Relaxed crystal structures

Ca3LaHfTa3O14 (R-3m), relaxed in r2SCAN:
{"group": "R-3m", "cell": {"a": 7.438, "c": 18.268}, "sites": [["Hf", "3a", 0, 0, 0], ["Ta", "9d", 0.5, 0, 0.5], ["La", "3b", 0, 0, 0.5], ["Ca", "9e", 0.5, 0, 0], ["O", "6c", 0, 0, 0.3755], ["O", "18h", 0.1297, 0.8703, 0.1868], ["O", "18h", 0.8649, 0.1351, 0.0618]]}

SrCaTa2O6 (Pmc21), relaxed in r2SCAN:
{"group": "Pmc2_1", "cell": {"a": 8.007, "b": 5.598, "c": 5.644}, "sites": [["Ca", "2a", 0, 0.7522, 0.035], ["Sr", "2b", 0.5, 0.7531, 0.9684], ["Ta", "4c", 0.2469, 0.2491, -0.0059], ["O", "2a", 0, 0.8121, 0.4771], ["O", "2b", 0.5, 0.7051, 0.5008], ["O", "4c", 0.2164, 0.4576, 0.2855], ["O", "4c", 0.2707, 0.0409, 0.7046]]}

CaCePaO5F (Cm), relaxed in r2SCAN:
{"group": "Im", "cell": {"a": 11.556, "b": 3.8, "c": 5.453, "beta": 90.77}, "sites": [["Ca", "2a", 0, 0, 0], ["Ce", "2a", 0.33, 0, 0.9727], ["Pa", "2a", 0.6717, 0, 0.9694], ["F", "2a", 0.5031, 0, 0.2575], ["O", "2a", 0.5064, 0, 0.7796], ["O", "2a", 0.1747, 0, 0.2328], ["O", "2a", 0.165, 0, 0.7062], ["O", "2a", 0.8239, 0, 0.2188], ["O", "2a", 0.83, 0, 0.7168]]}

Ca3PaHf3TaO14 (R-3m), relaxed in r2SCAN:
{"group": "R-3m", "cell": {"a": 7.39, "c": 18.324}, "sites": [["Ta", "3a", 0, 0, 0], ["Hf", "9d", 0.5, 0, 0.5], ["Pa", "3b", 0, 0, 0.5], ["Ca", "9e", 0.5, 0, 0], ["O", "6c", 0, 0, 0.3876], ["O", "18h", 0.1441, 0.8559, 0.1942], ["O", "18h", 0.8685, 0.1315, 0.0571]]}

Ca2HfNb4O9 (P4/mmm), relaxed in r2SCAN:
{"group": "P4/mmm", "cell": {"a": 4.14, "c": 12.094}, "sites": [["Ca", "2g", 0, 0, 0.3348], ["Hf", "1d", 0.5, 0.5, 0.5], ["Nb", "2f", 0, 0.5, 0], ["Nb", "2h", 0.5, 0.5, 0.1657], ["O", "1a", 0, 0, 0], ["O", "4i", 0, 0.5, 0.1773], ["O", "2h", 0.5, 0.5, 0.3329], ["O", "2e", 0, 0.5, 0.5]]}
